Relaxed structures: Pnna GeAsSe(001) on Pnma Sr3GeO(010)

2 cells of GeAsSe(001) on 2 of Sr3GeO(010), with [100] along [10-1]; the film is strained by −1.0% and −1.2% in the plane and +1.3% along its normal. The learned potential PET-MAD placed the film on the substrate, for up to three pairs of terminations. DFT then relaxed up to 6 Å on each side of the interface, with the rest of the substrate held and the rest of the film rigid, and the same atoms of each slab alone.

The interface (32 As, 52 Ge, 20 O, 32 Se and 60 Sr atoms), relaxed in r2SCAN+rVV10:
196
Lattice="7.1166 7.1282 0 -7.1166 7.1282 0 0 0 64" pbc="T T F"
O -3.478 3.915 7.593
O 3.639 3.915 7.593
Sr -1.606 5 7.791
Sr -5.075 5.384 7.834
Sr 2.041 5.384 7.834
Sr -1.606 12.128 7.791
Sr -3.649 9.92 9.621
Sr 3.467 9.92 9.621
Sr -0.098 0.613 9.896
Ge 0.242 3.669 9.947
Ge -3.261 6.902 9.907
Ge 3.856 6.902 9.907
Sr -0.098 7.742 9.896
Ge 0.242 10.797 9.947
Sr -1.58 5.107 12.043
Sr -5.11 5.509 12.028
Sr 2.006 5.509 12.028
Sr -1.58 12.235 12.043
O 0.027 0.052 12.364
O 0.027 7.18 12.364
O -3.538 10.638 12.436
O 3.579 10.637 12.436
Sr 1.606 1.997 12.726
Sr -1.987 8.707 12.722
Sr 5.129 8.707 12.722
Sr 1.606 9.125 12.726
Ge -0.117 3.537 14.92
Sr -3.513 3.969 14.92
Sr 3.603 3.969 14.92
Sr 0.045 6.723 14.92
Ge -3.675 7.155 14.92
Ge 3.441 7.155 14.92
Ge -0.117 10.665 14.92
Sr 0.045 13.851 14.92
Sr 1.608 1.954 17.143
Sr -1.95 8.738 17.143
Sr 5.166 8.738 17.143
Sr 1.608 9.082 17.143
O 0 0 17.438
O -3.558 3.564 17.438
O 3.558 3.564 17.438
O 0 7.128 17.438
Sr -1.608 5.174 17.732
Sr -5.166 5.518 17.732
Sr 1.95 5.518 17.732
Sr -1.608 12.302 17.732
Sr -0.045 0.405 19.955
Ge 0.117 3.591 19.955
Ge -3.441 7.101 19.955
Ge 3.675 7.101 19.955
Sr -0.045 7.533 19.955
Sr -3.603 10.287 19.955
Sr 3.513 10.287 19.955
Ge 0.117 10.719 19.955
Sr -1.608 5.174 22.177
Sr -5.166 5.518 22.177
Sr 1.95 5.518 22.177
Sr -1.608 12.302 22.177
O 0 0 22.472
O -3.558 3.564 22.472
O 3.558 3.564 22.472
O 0 7.128 22.472
Sr 1.608 1.954 22.766
Sr -1.95 8.738 22.766
Sr 5.166 8.738 22.766
Sr 1.608 9.082 22.766
Ge -0.117 3.537 24.989
Sr -3.513 3.969 24.989
Sr 3.603 3.969 24.989
Sr 0.045 6.723 24.989
Ge -3.675 7.155 24.989
Ge 3.441 7.155 24.989
Ge -0.117 10.665 24.989
Sr 0.045 13.851 24.989
Sr 1.752 1.792 27.311
Sr -1.847 8.862 27.347
Sr 1.736 8.904 27.281
O 3.533 3.57 27.438
Sr 5.272 8.858 27.372
O 3.525 10.697 27.43
O -0.032 7.062 27.533
O -0.028 14.194 27.493
Sr -1.789 5.268 27.732
Sr 1.778 5.306 27.731
Sr 1.767 12.44 27.651
Sr -1.809 12.41 27.781
Ge 0.005 10.512 29.645
Ge 0.014 3.446 29.702
Ge -3.557 7.098 29.707
Ge 3.447 7.237 29.679
Sr 0.119 0.138 30.136
Sr -0.043 7.294 30.13
Sr 3.291 10.476 30.281
Sr -3.671 10.317 30.459
O -3.151 3.968 32.343
O -2.835 11.338 32.268
Sr -1.156 2.92 32.756
Sr 3.637 6.283 32.757
Sr -0.681 11.047 32.859
Sr -3.859 6.053 32.955
Se 0.128 14.015 33.014
Se 1.717 8.308 34.968
Se -1.836 8.915 35.011
Se -1.829 4.644 35.179
As 1.802 2.131 35.259
As 1.745 4.567 35.386
As 5.167 5.713 35.423
As 5.235 8.123 35.35
Ge 0.377 12.136 36.171
Ge -3.923 5.369 36.3
Ge -0.047 8.571 36.556
Ge 0.031 1.464 36.822
Ge 3.332 8.659 36.765
Ge -3.468 8.839 36.824
Ge -0.19 4.884 36.85
Ge 3.479 5.195 37.031
Se -6.544 6.663 38.013
As 0.37 10.453 38.047
As 2.862 10.655 38.037
As -3.063 6.838 38.151
As -0.598 6.851 38.211
Se -0.433 3.13 38.422
Se 2.878 6.999 38.419
Se -3.147 10.52 38.45
Se 1.231 5.09 41.013
Se -4.968 8.711 41.015
Se 4.789 8.654 41.013
Se -1.41 12.275 41.015
As -4.88 5.121 41.242
As -2.408 5.12 41.249
As -1.321 8.685 41.242
As 1.15 8.684 41.249
Ge 1.684 3.335 42.518
Ge 5.242 6.899 42.518
Ge -2.025 3.181 42.688
Ge 1.533 6.745 42.688
Ge -5.276 7.054 42.686
Ge -1.718 10.618 42.686
Ge -1.869 6.907 42.855
Ge 1.689 10.471 42.855
As -0.089 0.323 44.134
As -0.1 2.79 44.134
As 3.47 3.887 44.134
As 3.459 6.354 44.134
Se -0.13 6.413 44.357
Se -3.614 7.395 44.355
Se 3.428 9.977 44.357
Se -0.056 10.959 44.355
Se -1.907 4.633 47.015
Se -5.395 5.614 47.019
Se 1.651 8.197 47.015
Se -1.836 9.178 47.019
As 1.696 2.103 47.23
As 1.686 4.573 47.231
As 5.254 5.667 47.23
As 5.244 8.137 47.231
Ge -3.65 5.116 48.516
Ge -0.092 8.68 48.516
Ge -0.241 4.958 48.681
Ge 3.318 8.522 48.681
Ge -3.5 8.835 48.686
Ge 0.058 12.399 48.686
Ge -0.087 1.55 48.846
Ge 3.471 5.114 48.846
As -3.101 6.9 50.125
As -0.63 6.894 50.121
As 0.458 10.464 50.125
As 2.928 10.458 50.121
Se -0.542 3.301 50.353
Se -6.749 6.929 50.355
Se 3.016 6.865 50.353
Se -3.191 10.493 50.355
Se 1.206 5.091 53.023
Se -4.943 8.71 53.02
Se 4.764 8.655 53.023
Se -1.384 12.274 53.02
As -4.878 5.12 53.285
As -2.407 5.118 53.29
As -1.32 8.684 53.285
As 1.151 8.682 53.29
Ge 1.69 3.336 54.506
Ge 5.249 6.9 54.506
Ge -2.025 3.17 54.709
Ge 1.533 6.734 54.709
Ge -5.268 7.068 54.705
Ge -1.71 10.632 54.705
Ge -1.865 6.904 54.895
Ge 1.693 10.468 54.895
As -0.099 0.323 56.127
As -0.079 2.78 56.127
As 3.459 3.887 56.127
As 3.479 6.344 56.127
Se -0.116 6.443 56.392
Se -3.62 7.357 56.388
Se 3.442 10.007 56.392
Se -0.061 10.921 56.388

The strained slab of Pnna GeAsSe(001) alone (32 As, 32 Ge and 32 Se atoms), relaxed in r2SCAN+rVV10:
96
Lattice="7.1166 7.1282 0 -7.1166 7.1282 0 0 0 34.56" pbc="T T F"
Se -1.935 4.571 6.579
Se -5.464 5.505 6.58
Se 1.623 8.134 6.579
Se -1.906 9.07 6.579
As 1.625 2.028 6.842
As 1.653 4.485 6.844
As 5.182 5.593 6.843
As 5.211 8.05 6.844
Ge -3.699 5.038 8.061
Ge -0.141 8.602 8.06
Ge -0.29 4.884 8.26
Ge 3.268 8.448 8.26
Ge -3.55 8.757 8.261
Ge 0.008 12.321 8.261
Ge -0.139 1.474 8.465
Ge 3.418 5.038 8.466
As -3.15 6.811 9.679
As -0.691 6.83 9.679
As 0.408 10.374 9.679
As 2.867 10.394 9.679
Se -0.617 3.24 9.943
Se -6.779 6.837 9.942
Se 2.941 6.804 9.943
Se -3.221 10.401 9.943
Se 1.179 5.009 12.608
Se -5.02 8.631 12.61
Se 4.738 8.573 12.608
Se -1.462 12.195 12.61
As -4.932 5.04 12.837
As -2.46 5.039 12.844
As -1.373 8.604 12.837
As 1.098 8.603 12.844
Ge 1.632 3.255 14.113
Ge 5.19 6.819 14.113
Ge -2.077 3.101 14.283
Ge 1.481 6.665 14.283
Ge -5.328 6.974 14.282
Ge -1.77 10.538 14.282
Ge -1.921 6.827 14.45
Ge 1.637 10.391 14.45
As -0.14 0.242 15.729
As -0.152 2.71 15.729
As 3.418 3.806 15.729
As 3.407 6.274 15.729
Se -0.182 6.333 15.952
Se -3.666 7.314 15.95
Se 3.376 9.897 15.952
Se -0.107 10.879 15.95
Se -1.959 4.552 18.61
Se -5.446 5.534 18.614
Se 1.599 8.116 18.61
Se -1.888 9.098 18.614
As 1.644 2.022 18.825
As 1.634 4.493 18.826
As 5.202 5.586 18.825
As 5.192 8.057 18.826
Ge -3.702 5.036 20.111
Ge -0.144 8.6 20.111
Ge -0.293 4.878 20.276
Ge 3.266 8.442 20.276
Ge -3.552 8.755 20.281
Ge 0.006 12.319 20.281
Ge -0.139 1.47 20.441
Ge 3.419 5.034 20.441
As -3.153 6.819 21.72
As -0.682 6.814 21.717
As 0.406 10.383 21.72
As 2.876 10.378 21.717
Se -0.594 3.221 21.948
Se 2.964 6.785 21.948
Se -6.801 6.849 21.951
Se -3.242 10.413 21.951
Se 1.154 5.011 24.618
Se -4.995 8.629 24.615
Se 4.712 8.575 24.618
Se -1.436 12.193 24.615
As -4.93 5.04 24.88
As -2.459 5.037 24.885
As -1.372 8.604 24.88
As 1.1 8.601 24.885
Ge 1.638 3.255 26.101
Ge 5.197 6.819 26.101
Ge -2.077 3.09 26.304
Ge 1.481 6.654 26.304
Ge -5.32 6.987 26.3
Ge -1.762 10.551 26.3
Ge -1.917 6.824 26.49
Ge 1.641 10.388 26.49
As -0.151 0.243 27.722
As -0.131 2.699 27.723
As 3.407 3.807 27.722
As 3.428 6.263 27.723
Se -0.168 6.362 27.987
Se -3.672 7.277 27.983
Se 3.391 9.927 27.987
Se -0.113 10.841 27.983
